Relaxed surfaces of Sr2NbO4 (I4/mmm)

Miller indices refer to the conventional cell with roughly a = 4.1 Å, c = 12.7 Å. A slab's termination, or an adsorbate's site, needn't be the most stable one. Unless it was free, the lattice is the bulk crystal's, which may come from another functional.

A (101) slab (6 Nb, 24 O and 12 Sr atoms), relaxed in r2SCAN:
42
Lattice="4.0062 0 0 0 13.3527 0 0 0 26.865" pbc="T T F"
O 2.003 6.384 7.911
Sr 0 7.69 8.396
Sr 2.003 1.114 8.542
O 2.003 3.454 9.33
O 0 10.029 9.253
Nb 2.003 5.375 9.508
Nb 0 11.91 9.536
O 0 5.461 9.646
O 2.003 12.102 9.59
O 0 0.748 10.116
O 2.003 7.348 10.414
Sr 0 3.073 10.982
Sr 2.003 9.686 11.025
O 2.003 4.922 11.573
O 0 11.716 11.559
Sr 0 6.643 12.021
Sr 2.003 13.314 12.025
O 0 9.049 12.711
O 2.003 2.31 12.756
O 0 4.254 13.442
Nb 2.003 4.252 13.429
Nb 0 10.969 13.438
O 2.003 10.967 13.424
O 0 12.911 14.111
O 2.003 6.172 14.156
Sr 0 1.907 14.842
Sr 2.003 8.578 14.846
O 2.003 3.505 15.308
O 0 10.299 15.294
Sr 0 5.535 15.842
Sr 2.003 12.148 15.885
O 0 7.873 16.453
O 2.003 1.12 16.75
O 2.003 9.759 17.221
O 0 3.118 17.276
Nb 2.003 3.31 17.331
Nb 0 9.846 17.359
O 0 11.767 17.537
O 2.003 5.192 17.613
Sr 0 0.754 18.324
Sr 2.003 7.531 18.471
O 0 8.837 18.956

A (101) slab (6 Nb, 24 O and 12 Sr atoms), relaxed in r2SCAN with the first 18 atoms held:
42
Lattice="4.0062 0 0 0 13.3527 0 0 0 26.3039" pbc="T T F"
Sr 0 4.291 10.961
Sr 2.003 10.968 10.961
O 2.003 6.075 11.522
O 0 12.752 11.522
Sr 2.003 1.183 12.083
Sr 0 7.859 12.083
O 2.003 3.488 12.808
O 0 10.164 12.808
O 0 5.474 13.432
Nb 2.003 5.474 13.432
Nb 0 12.151 13.432
O 2.003 12.151 13.432
O 0 0.784 14.057
O 2.003 7.461 14.057
Sr 0 3.089 14.782
Sr 2.003 9.766 14.782
O 2.003 4.873 15.343
O 0 11.55 15.343
O 0 0.933 7.903
O 2.003 7.61 7.903
Sr 2.003 2.264 8.474
Sr 0 8.94 8.474
O 2.003 4.657 9.246
O 0 11.333 9.246
Nb 2.003 6.58 9.481
Nb 0 13.256 9.48
O 0 6.666 9.632
O 2.003 13.343 9.632
O 0 1.894 10.391
O 2.003 8.571 10.392
Sr 2.003 0.056 15.867
Sr 0 6.733 15.867
O 2.003 2.396 16.662
O 0 9.073 16.662
O 0 4.352 17.284
Nb 2.003 4.532 17.337
O 2.003 11.029 17.284
Nb 0 11.208 17.337
O 2.003 6.414 17.609
O 0 13.091 17.609
Sr 0 2.047 18.367
Sr 2.003 8.723 18.368

A (110) slab (8 Nb, 32 O and 16 Sr atoms), relaxed in r2SCAN:
56
Lattice="5.6657 0 0 0 12.7375 0 0 0 26.7313" pbc="T T F"
O 1.483 6.369 7.848
O 4.183 6.369 7.848
Sr 2.833 4.576 8.936
Nb 0 6.369 8.897
Sr 2.833 8.162 8.936
Nb 2.833 0 8.961
Sr 0 1.907 9.205
O 2.833 1.977 9.204
Sr 0 10.83 9.205
O 2.833 10.761 9.204
O 0 4.367 9.341
O 0 8.371 9.341
O 1.384 0 10.505
O 4.282 0 10.505
O 1.429 6.369 10.598
O 4.237 6.369 10.598
Nb 0 0 11.908
Sr 2.833 1.855 11.906
O 0 2.037 11.894
Sr 0 4.539 11.884
Nb 2.833 6.369 11.937
Sr 0 8.198 11.884
O 0 10.701 11.894
Sr 2.833 10.883 11.906
O 2.833 4.342 12.05
O 2.833 8.396 12.05
O 1.42 0 13.343
O 4.246 0 13.343
O 1.42 6.369 13.389
O 4.246 6.369 13.389
O 2.833 2.027 14.682
O 2.833 10.71 14.682
Nb 2.833 0 14.795
Sr 0 1.829 14.849
O 0 4.332 14.838
Sr 2.833 4.514 14.826
Nb 0 6.369 14.823
Sr 2.833 8.223 14.826
O 0 8.406 14.838
Sr 0 10.908 14.849
O 1.429 0 16.133
O 4.237 0 16.133
O 1.384 6.369 16.226
O 4.282 6.369 16.226
O 0 2.002 17.39
O 0 10.736 17.39
O 2.833 4.392 17.528
Sr 0 4.461 17.528
Sr 0 8.276 17.528
O 2.833 8.346 17.528
Nb 0 0 17.834
Sr 2.833 1.793 17.795
Nb 2.833 6.369 17.77
Sr 2.833 10.944 17.795
O 1.483 0 18.883
O 4.183 0 18.883

A (211) slab (12 Nb, 48 O and 24 Sr atoms), relaxed in r2SCAN:
84
Lattice="8.9582 0 0 -3.5833 12.8629 0 0 0 26.045" pbc="T T F"
O 6.248 6.851 7.839
Sr 4.348 11.328 8.176
Sr 1.945 4.994 8.254
O 8.568 0.779 8.444
Nb 4.596 7.023 8.57
O 4.583 8.968 8.613
O 5.976 0.278 8.713
O 0.055 6.574 8.706
Nb 1.461 0.674 8.784
O 1.94 2.57 8.751
O -2.233 11.528 9.047
O 4.33 4.967 9.085
Sr -1.846 8.942 9.241
Sr 4.454 2.489 9.307
O 2.654 7.159 9.516
Sr 7.1 5.275 9.673
Sr 0.95 11.64 9.942
Nb 7.171 0.88 10.094
O 2.88 0.595 10.229
O 7.157 2.863 10.203
O 0.62 9.203 10.198
Nb 0.871 7.248 10.261
O 5.285 7.074 10.457
O 3.674 11.534 10.601
O 1.068 5.219 10.834
Sr 3.615 9.111 11.025
Sr 0.894 2.85 11.133
O -0.927 7.21 11.242
O 5.467 0.876 11.292
Sr 3.534 5.493 11.497
Sr -2.753 11.889 11.543
O 3.576 2.972 11.81
O 6.298 9.398 11.847
O 8.099 0.981 12.032
Nb 3.628 0.963 12.118
O 1.776 7.516 12.135
Nb 6.269 7.389 12.208
O 0.017 11.802 12.431
O 6.262 5.402 12.505
Sr 6.261 2.915 12.756
Sr -0.077 9.353 12.844
O 1.794 1.096 12.945
O 4.476 7.582 13.097
Sr 2.765 12.188 13.198
Sr 0.009 5.763 13.287
O 0.012 3.277 13.539
O 2.669 9.739 13.612
Nb 0.001 1.289 13.835
O 4.495 1.161 13.907
Nb 2.643 7.715 13.925
O -1.829 7.697 14.011
O 2.694 5.707 14.234
O 5.347 12.143 14.197
Sr 2.736 3.185 14.545
Sr 5.44 9.651 14.5
O 7.198 1.469 14.802
O 0.804 7.802 14.75
Sr 5.376 5.827 14.91
Sr -0.928 12.429 15.017
O 5.201 3.458 15.205
O -0.987 10.007 15.442
O 0.987 1.603 15.587
Nb 5.4 1.431 15.781
O -0.887 5.815 15.839
O 3.39 8.084 15.814
O 2.068 12.339 15.848
Nb -0.9 7.798 15.949
Sr 1.737 9.901 16.101
Sr -0.827 3.403 16.371
O 3.616 1.519 16.527
Sr 1.817 6.189 16.735
Sr 4.534 12.598 16.802
O 1.939 3.711 16.958
O 4.92 10.013 16.996
O 6.215 2.107 17.335
O 4.331 6.108 17.292
Nb 4.81 8.004 17.259
O 0.295 8.399 17.33
O -1.895 12.572 17.429
Nb 1.675 1.654 17.473
O 6.66 7.898 17.599
Sr 4.325 3.684 17.788
Sr -1.66 10.212 17.867
O 0.023 1.824 18.206
